Relaxed structures: amorphous Zr33Hf26Al23Ta18 oxide

A learned potential made each cell by melting and quenching, and DFT then relaxed it at 0 K.

A cell of the glass, with its volume free (Al8Hf9O67Ta6Zr11), relaxed in r2SCAN+rVV10:
101
Lattice="10.6389 0 0 0 10.6389 0 0 0 10.6389" pbc="T T T"
O 4.822 2.594 0.047
O 0.28 3.371 0.104
O 4.113 6.951 0.13
O 9.275 7.532 0.229
Hf 6.681 3.62 0.594
O 5.524 9.014 0.644
O 2.883 4.091 0.667
O 7.942 0.1 0.853
O 10.418 0.809 0.928
O 9.982 5.342 1.223
Zr 5.875 6.956 1.168
Ta 0.056 7.41 1.413
O 2.995 9.029 1.524
O 7.28 5.381 1.641
O 5.161 0.733 1.729
O 1.975 1.812 1.658
O 8.309 3.052 1.83
Hf 1.192 4.291 1.774
O 1.6 6.313 1.84
Hf 1.53 10.475 1.788
Zr 3.887 2.319 1.881
Ta 6.496 10.02 1.979
Ta 9.079 1.375 2.167
O 5.225 3.856 2.365
O 7.069 8.222 2.447
O 0.128 9.087 2.448
Ta 8.688 5.238 2.984
O 9.569 6.967 3.04
O 4.871 7.059 3.045
O 7.82 0.46 3.318
Zr 3.062 8.02 3.336
O 2.427 4.206 3.408
O 10.282 1.842 3.459
O 10.62 4.555 3.542
O 2.587 10.173 3.588
O 5.677 9.804 3.791
O 3.854 2.059 3.861
Hf 4.308 4.156 4.208
O 7.496 6.252 4.24
O 1.33 7.437 4.188
O 8.458 3.993 4.44
Hf 6.199 7.916 4.605
Zr 10.023 8.229 4.728
Hf 4.126 0.189 4.777
Hf 1.414 5.519 4.806
O 3.439 5.856 5.008
O 8.094 8.892 5.035
O 3.993 8.45 5.141
O 5.748 1.461 5.292
Hf 10.036 2.861 5.335
O 6.038 4.145 5.286
Zr 7.453 0.264 5.447
O 0.404 9.578 5.624
O 9.12 1.183 5.783
O 9.898 6.353 5.778
O 1.129 1.837 5.898
O 3.708 3.305 6.104
Hf 7.745 5.258 6.059
O 0.895 4.198 6.239
O 5.846 6.668 6.249
Al 1.379 0.176 6.331
O 5.982 9.687 6.333
O 3.124 0.188 6.411
Ta 5.611 2.833 6.661
O 1.704 6.555 6.71
Al 2.098 2.996 6.805
Zr 3.596 7.173 6.805
O 8.954 3.738 6.923
O 7.072 1.717 7.341
Al 0.113 6.255 7.404
O 6.638 4.243 7.674
O 7.951 6.602 7.703
O 0.913 0.257 8.048
O 10.377 7.943 7.99
Al 5.776 9.555 8.044
O 3.997 5.528 8.101
O 4.655 2.538 8.313
O 4.991 8.006 8.332
O 2.534 8.499 8.336
Al 8.122 2.923 8.351
Zr 6.032 6.16 8.509
O 2.052 2.915 8.601
O 7.394 9.766 8.757
O 10.527 5.48 8.905
O 9.405 1.733 9.021
Ta 0.839 9.196 8.974
Zr 8.549 8.039 9.104
O 4.766 10.486 9.161
Al 5.364 1.426 9.492
Zr 3.691 4.068 9.519
O 9.713 9.815 9.602
Al 8.333 0.399 9.71
Zr 0.704 1.643 9.733
O 8.195 4.081 9.828
O 7.043 1.827 9.863
O 6.92 7.18 10.002
Al 9.805 4.651 10.194
O 5.583 4.928 10.168
Zr 3.674 8.765 10.215
O 1.89 10.566 10.317
O 1.17 8.18 10.603

A cell of the glass, with its volume free (Al8Hf9O67Ta6Zr11), relaxed in r2SCAN+rVV10:
101
Lattice="10.7084 0 0 0 10.7084 0 0 0 10.7084" pbc="T T T"
Zr 1.263 7.209 0.03
O 0.425 2.858 0.147
O 9.863 6.745 0.166
Hf 4.619 1.673 0.346
O 8.756 1.572 0.379
O 3.406 7.1 0.546
O 5.454 8.621 0.74
O 3.233 3.041 0.823
O 6.329 2.717 0.958
O 1.772 5.091 1.082
Zr 8.85 10.166 1.135
O 4.971 5.166 1.153
Zr 3.477 9.414 1.215
Al 5.036 6.969 1.423
Al 1.496 3.132 1.49
Ta 8.41 6.467 1.49
O 8.332 4.531 1.724
O 4.333 0.632 2.047
O 1.058 7.452 2.117
O 7.371 0.134 2.178
O 8.764 8.185 2.242
O 1.512 1.548 2.419
Zr 6.344 4.178 2.401
O 6.597 6.477 2.439
Al 1.117 5.681 2.632
O 10.248 10.12 2.641
O 0.529 3.902 2.81
O 9.946 6.045 3.006
O 4.464 7.726 3.013
O 2.594 9.727 2.986
O 9.16 2.212 3.343
Al 7.564 1.268 3.43
Ta 3.084 1.205 3.487
Ta 9.49 4.128 3.607
Zr 10.452 8.234 3.614
O 6.392 2.51 3.797
O 3.529 2.924 3.936
O 2.203 5.57 3.956
O 7.693 4.679 4.085
O 5.252 4.963 4.119
Al 5.64 6.765 4.085
Hf 10.52 0.723 4.153
Hf 3.432 8.666 4.564
O 4.181 0.108 4.72
O 8.224 0.398 4.81
O 1.671 1.055 4.913
O 6.803 7.767 4.89
O 1.656 7.976 5.048
Hf 3.404 4.699 5.126
O 10.542 9.656 5.051
O 9.909 4.173 5.392
O 4.351 6.841 5.418
Zr 6.558 3.71 5.547
O 9.669 7.411 5.51
O 10.142 1.28 6.189
Al 4.695 0.1 6.406
O 2.105 3.38 6.354
Zr 7.898 7.647 6.429
O 4.282 9.107 6.398
O 4.832 3.553 6.546
O 7.932 2.721 6.565
Ta 8.26 0.64 6.712
O 7.251 5.357 6.715
Zr 0.527 8.367 6.744
O 6.344 0.498 6.876
Hf 1.285 1.55 6.887
O 2.932 5.641 6.935
O 8.593 9.491 7.146
O 1.41 10.161 7.051
Zr 9.24 4.486 7.325
O 0.157 5.745 7.301
O 3.591 1.085 7.433
Zr 4.146 7.328 7.511
Ta 1.595 4.646 7.846
O 2.321 8.016 7.892
Al 4.181 2.714 7.952
O 6.34 7.675 8.037
O 0.087 3.226 8.05
O 8.647 6.571 8.282
O 8.786 1.286 8.586
Hf 2.476 9.912 8.825
O 1.305 1.015 8.885
O 2.952 3.574 8.904
Hf 6.763 5.726 8.851
O 0.113 8.215 8.887
O 4.345 9.031 8.907
O 7.919 4.028 9.05
O 4.76 5.786 9.025
O 5.334 2.673 9.277
O 1.861 5.773 9.41
Al 9.283 7.715 9.463
Zr 6.187 9.188 9.684
Ta 10.4 1.495 9.867
Hf 7.334 2.221 9.863
O 6.289 0.42 10.067
O 8.239 8.963 10.173
O 3.506 0.183 10.398
Hf 3.431 4.912 10.531
O 7.233 6.5 10.642
O 1.927 9.087 10.627
O 10.537 10.581 10.698

A cell of the glass, with its volume free (Al8Hf9O67Ta6Zr11), relaxed in r2SCAN+rVV10:
101
Lattice="10.75 0 0 0 10.75 0 0 0 10.75" pbc="T T T"
O 7.193 3.115 0.087
Hf 4.711 6.934 0.506
O 8.251 10.695 0.602
Ta 10.531 0.265 0.654
O 5.79 0.828 0.725
Zr 7.401 5.022 0.829
Hf 1.381 7.772 0.781
O 9.596 1.945 0.996
O 3.577 2.521 0.96
O 10.056 7.631 0.98
O 5.847 8.72 1.053
O 1.398 0.93 1.157
O 9.362 5.022 1.206
O 1.311 3.637 1.264
O 3.401 5.55 1.418
Hf 7.517 1.643 1.536
O 2.426 9.166 1.923
Hf 10.283 3.472 2.166
O 6.02 4.654 2.164
O 10.422 10.009 2.248
Zr 2.384 2.227 2.53
O 7.644 6.647 2.532
O 1.332 6.774 2.532
Zr 9.742 6.642 2.671
O 4.676 7.108 2.656
O 8.379 3.05 2.927
Zr 6.464 8.477 2.983
Ta 3.053 6.063 3.309
O 6.63 1.428 3.416
O 3.496 0.734 3.491
O 2.844 4.025 3.458
O 0.575 2.25 3.551
O 10.463 4.961 3.551
Ta 2.993 9.586 3.581
O 7.929 9.581 3.612
Zr 6.387 5.39 3.994
O 5.003 9.552 4.135
Hf 9.854 9.887 4.132
O 9.809 7.791 4.321
O 2.961 7.824 4.45
O 9.347 0.997 4.619
Al 8.006 2.387 4.616
O 1.44 9.891 4.588
O 4.458 5.358 4.684
O 6.446 7.321 4.749
Zr 5.352 0.893 4.834
O 1.946 5.707 5.074
Al 10.731 2.022 5.247
O 7.031 3.993 5.194
O 4.15 2.438 5.426
Hf 0.029 5.033 5.516
O 9.458 3.258 5.639
Ta 3.135 3.998 5.555
O 8.826 5.802 5.55
O 1.308 3.325 5.837
O 7.035 1.618 5.951
O 10.343 9.354 6.127
Zr 5.505 8.336 6.242
Zr 1.665 8.252 6.25
Hf 9.034 7.623 6.492
O 5.659 10.418 6.489
O 0.234 6.761 6.693
O 3.607 8.7 6.785
O 0.224 1.252 6.867
Hf 8.078 4.462 7.03
O 7.33 8.553 7.102
O 3.533 4.628 7.241
Al 7.077 0.452 7.264
O 10.314 4.637 7.568
O 5.518 6.69 7.554
O 8.713 0.087 7.674
O 1.616 9.777 7.727
O 8.087 6.296 7.902
Ta 10.467 10.296 7.986
O 6.325 4.136 8.063
Al 4.885 5.175 8.204
O 2.04 7.275 8.206
Zr 10.534 2.681 8.26
O 9.84 8.51 8.27
O 8.553 2.952 8.408
Ta 0.795 5.869 8.691
Al 6.856 7.415 8.699
Zr 3.362 9.145 8.841
O 6.546 0.922 8.901
O 1.355 3.905 9.115
O 5.45 8.721 9.068
Al 6.493 2.731 9.179
O 10.645 0.968 9.426
O 4.7 2.843 9.533
O 10.037 6.425 9.512
O 3.705 0.072 9.763
O 4.164 5.528 9.776
O 7.873 8.473 9.856
Al 9.573 8.074 10.01
O 6.517 6.336 10.345
O 0.242 9.34 10.31
Hf 6.578 10.001 10.33
O 1.557 6.016 10.499
Al 4.389 1.462 10.556
Zr 2.832 4.182 10.642
O 3.21 8.058 10.569

A cell of the glass, with its volume free (Al8Hf8O67Ta6Zr12), relaxed in r2SCAN+rVV10:
101
Lattice="10.7384 0 0 0 10.7384 0 0 0 10.7384" pbc="T T T"
O 2.269 1.772 0.023
O 3.578 4.286 0.023
Zr 4.899 5.892 0.146
O 5.518 10.219 0.117
O 8.683 4.052 0.243
Zr 8.452 6.357 0.166
Ta 9.264 10.033 0.238
O 5.285 1.933 0.254
O 9.374 8.179 0.396
O 8.639 1.216 0.476
Al 2.223 8.27 0.451
O 0.41 10.463 0.548
O 6.386 7.456 0.711
O 3.173 6.857 0.974
Zr 1.683 5.427 1.091
Hf 6.704 0.679 1.232
O 10.365 5.746 1.207
Zr 3.728 2.581 1.408
Ta 9.106 2.887 1.611
O 0.018 2.015 1.874
O 8.1 9.941 1.867
O 1.853 9.002 2.011
O 7.368 2.435 2.285
O 2.249 3.938 2.286
O 8.136 6.268 2.275
O 5.396 5.662 2.368
Al 6.548 6.996 2.427
Zr 1.105 0.352 2.513
O 2.867 1.339 2.695
O 5.716 0.505 2.881
O 1.218 6.427 2.959
O 9.507 4.092 3.12
Ta 9.901 6.014 3.072
O 4.639 3.148 3.214
O 6.745 8.24 3.57
O 10.227 10.516 3.567
O 9.811 7.886 3.691
Ta 2.142 8.024 3.703
Al 5.268 4.745 3.935
O 3.934 7.747 3.861
Hf 8.364 9.547 3.975
Zr 6.542 1.794 4.117
Zr 2.564 3.104 4.209
O 2.034 9.845 4.324
O 1.084 1.611 4.387
O 8.358 0.961 4.479
O 6.651 3.79 4.653
Al 10.127 1.193 4.817
O 3.84 4.681 5.063
O 9.935 5.832 5.068
O 6.196 6.153 5.115
O 1.302 4.332 5.189
O 6.617 9.968 5.194
Zr 5.471 8.119 5.27
O 1.366 7.421 5.406
Al 10.269 7.521 5.598
O 8.914 8.673 5.819
Hf 2.075 0.265 5.916
O 5.628 1.493 5.908
O 3.149 1.985 5.945
O 9.887 2.604 6.019
Al 10.307 4.355 6.046
Al 7.009 4.852 6
O 0.046 0.203 6.213
O 4.262 9.704 6.231
Hf 2.54 5.611 6.402
O 4.036 7.134 6.506
O 8.558 4.762 6.831
Ta 6.128 10.627 6.985
Hf 4.682 2.721 7.242
O 8.066 0.074 7.259
O 6.149 4.153 7.424
O 0.647 4.957 7.405
O 6.57 8.654 7.391
O 10.298 7.539 7.527
Zr 9.719 1.309 7.677
O 2.062 10.022 7.68
O 3.248 4.173 7.753
Hf 3.483 8.522 7.921
Zr 8.691 8.843 7.882
O 2.149 6.921 8.055
O 5.999 1.435 8.303
O 0.856 1.897 8.476
O 4.937 9.985 8.563
O 3.625 1.707 8.714
O 8.613 2.497 8.73
Zr 7.877 4.247 8.747
Ta 0.447 6.315 8.812
O 10.195 10.299 8.973
Hf 2.206 3.215 9.229
O 9.433 5.617 9.232
O 7.803 7.45 9.161
O 4.623 7.323 9.388
Zr 1.465 0.161 9.538
Al 4.939 0.773 9.622
Hf 6.175 8.613 9.701
O 7.831 9.897 9.692
O 1.114 4.717 9.969
O 2.767 9.387 9.99
O 6.621 5.193 10.136
O 0.998 7.287 10.382

A cell of the glass, with its volume free (Al7Hf9O68Ta7Zr11), relaxed in r2SCAN+rVV10:
102
Lattice="10.8325 0 0 0 10.8325 0 0 0 10.8325" pbc="T T T"
O 4.143 6.526 0.054
O 6.253 2.828 0.206
Ta 2.309 2.814 0.336
O 6.159 8.11 0.369
O 3.17 9.166 0.371
O 5.279 10.729 0.508
O 0.247 10.811 0.486
O 1.91 4.733 0.725
Zr 7.19 10.053 0.846
O 8.855 0.592 1.191
O 8.859 3.172 1.161
O 7.392 5.82 1.169
O 0.559 2.589 1.278
Hf 4.859 1.71 1.538
O 2.664 1.425 1.697
O 3.915 3.558 1.74
Zr 4.479 8.106 1.679
O 0.465 8.707 1.791
O 8.669 8.888 1.838
Al 10.033 10.097 1.778
O 2.769 6.937 2.076
O 6.678 1.045 2.257
Zr 7.566 7.189 2.595
O 6.213 9.245 2.674
Hf 8.505 2.065 2.817
Hf 2.832 4.96 2.781
O 5.34 6.663 2.848
Ta 1.498 7.965 3.143
O 10.555 0.207 3.22
Hf 1.171 1.796 3.188
O 9.031 6.115 3.343
O 3.158 9.021 3.325
O 4.545 0.633 3.364
O 0.917 6.194 3.5
O 1.606 3.688 3.634
O 7.139 3.191 3.721
O 10.028 2.874 3.897
Ta 6.27 10.795 3.945
O 8.212 0.276 4.023
Zr 10.318 4.944 4.365
O 2.113 0.712 4.474
O 3.474 5.681 4.532
Al 3.428 10.361 4.545
Al 5.167 6.472 4.645
O 6.783 7.431 4.677
O 0.773 8.83 4.713
O 4.432 2.986 4.865
O 5.148 9.766 5.074
Hf 9.837 10.334 5.07
O 8.927 8.666 5.254
Ta 6.24 3.338 5.372
O 6.025 5.166 5.498
O 6.323 1.196 5.552
O 8.943 5.695 5.92
O 0.665 5.185 5.992
O 4.339 7.317 6.017
Ta 7.96 7.199 6.187
O 3.05 9.616 6.212
Al 3.652 2.727 6.408
Al 1.451 9.009 6.371
O 7.919 3.289 6.512
Zr 2.76 6.111 6.52
O 8.934 0.584 6.625
O 2.714 4.104 6.895
O 0.254 10.218 6.855
Hf 5.087 8.935 6.965
O 2.612 1.549 7.1
Al 6.359 0.644 7.222
O 10.808 2.635 7.244
O 1.384 7.492 7.207
O 7.016 9.786 7.151
O 5.221 2.88 7.286
Al 0.985 4.058 7.289
O 6.503 7.257 7.562
O 9.124 7.857 7.643
Ta 8.848 2.242 7.717
O 4.849 0.091 7.922
Hf 1.081 0.932 8.02
Hf 8.911 9.824 8.265
O 3.725 6.161 8.406
O 7.169 1.579 8.472
O 1.066 5.156 8.684
Zr 10.517 6.837 8.809
O 9.899 0.746 8.94
O 4.602 8.592 8.915
O 2.079 10.393 9.157
Zr 5.257 3.123 9.335
O 9.096 3.165 9.406
O 6.279 4.917 9.434
O 10.427 8.847 9.409
Zr 5.663 6.933 9.511
O 1.182 2.183 9.714
O 3.388 3.93 9.75
Zr 4.063 10.419 9.733
O 9.16 5.85 9.789
O 7.776 9.832 9.821
Ta 2.63 5.755 9.967
O 1.309 7.148 10.21
O 3.913 1.696 10.365
Zr 1.209 9.21 10.608
Hf 7.919 4.485 10.724
Zr 10.064 1.829 10.778

A cell of the glass, with its volume free (Al8Hf9O67Ta6Zr11), relaxed in r2SCAN+rVV10:
101
Lattice="10.6841 0 0 0 10.6841 0 0 0 10.6841" pbc="T T T"
Zr 3.431 3.093 0.142
O 7.546 3.362 0.141
O 4.363 7.1 0.13
O 2.406 1.485 0.228
Zr 6.499 6.927 0.182
Zr 9.099 1.965 0.271
Hf 5.77 0.318 0.846
O 1.801 4.394 0.771
O 1.023 7.574 0.959
Zr 2.959 8.2 1.125
O 6.619 8.802 1.1
O 10.351 0.702 1.336
O 5.949 5.199 1.289
O 8.216 6.233 1.405
Ta 7.56 4.402 1.807
O 1.976 10.013 1.783
O 9.34 3.381 1.86
Zr 10.095 7.014 1.975
O 9.217 8.851 2.059
O 3.679 3.607 2.298
O 4.594 0.9 2.43
O 2.712 6.51 2.503
O 7.295 0.179 2.638
Al 7.578 9.121 2.578
Ta 2.047 4.673 2.674
O 6.763 2.79 2.805
O 0.219 5.391 2.906
Hf 0.038 10.085 2.878
O 3.972 8.756 3.021
O 0.77 8.274 3.354
O 1.087 3.185 3.469
Al 9.976 3.873 3.501
Hf 4.869 2.655 3.564
Al 7.71 1.49 3.688
O 8.322 4.768 3.682
Zr 3.237 10.624 3.711
O 1.314 0.629 3.874
O 6.871 8.207 3.913
O 9.258 2.172 4.21
O 9.277 7.178 4.241
O 5.973 5.885 4.369
Hf 2.259 7.415 4.363
Al 5.206 8.523 4.354
O 9.502 9.944 4.521
O 2.637 5.239 4.614
O 3.792 1.555 4.803
Ta 7.739 6.302 4.894
O 5.039 10.093 5.103
O 6.891 1.728 5.248
Zr 0.58 1.941 5.246
O 4.969 3.743 5.228
O 4.172 7.357 5.195
O 10.33 4.042 5.345
O 2.439 9.276 5.337
Ta 4.534 5.483 5.701
O 0.806 6.898 5.654
Zr 9.833 8.568 5.886
Hf 8.358 3.061 6.164
O 0.635 0.083 6.273
Hf 1.178 5.015 6.291
O 7.938 5 6.298
O 1.9 2.972 6.402
O 8.008 7.495 6.525
Zr 5.39 0.925 6.555
O 9.898 2.043 6.897
O 3.099 5.493 7.093
O 3.359 0.597 7.248
O 5.592 5.977 7.19
Ta 2.152 9.715 7.21
O 9.131 9.898 7.457
O 0.69 8.456 7.627
Al 2.954 2.359 7.699
Al 10.349 0.572 7.75
O 4.717 2.577 7.769
O 7.341 2.635 7.798
O 3.562 8.555 7.915
O 0.21 5.239 7.978
Al 7.14 6.79 8.035
O 6.037 10.361 7.968
O 1.303 0.327 8.549
Hf 4.008 6.351 8.804
Al 4.92 9.293 8.814
O 5.742 7.717 8.909
O 2.22 3.312 9.042
Zr 6.197 3.514 9.185
O 6.955 5.47 9.285
O 8.115 7.746 9.309
O 9.745 0.802 9.411
O 2.115 6.273 9.448
Zr 8.417 9.74 9.35
O 4.438 4.559 9.604
Hf 0.574 7.635 9.572
Ta 0.737 4.591 9.697
O 10.235 3.224 9.913
O 2.092 8.995 10.028
O 10.16 9.199 10.207
O 4.589 9.921 10.424
O 10.345 5.983 10.503
Hf 1.102 0.035 10.58
O 7.539 0.524 10.576
O 5.247 2.137 10.618
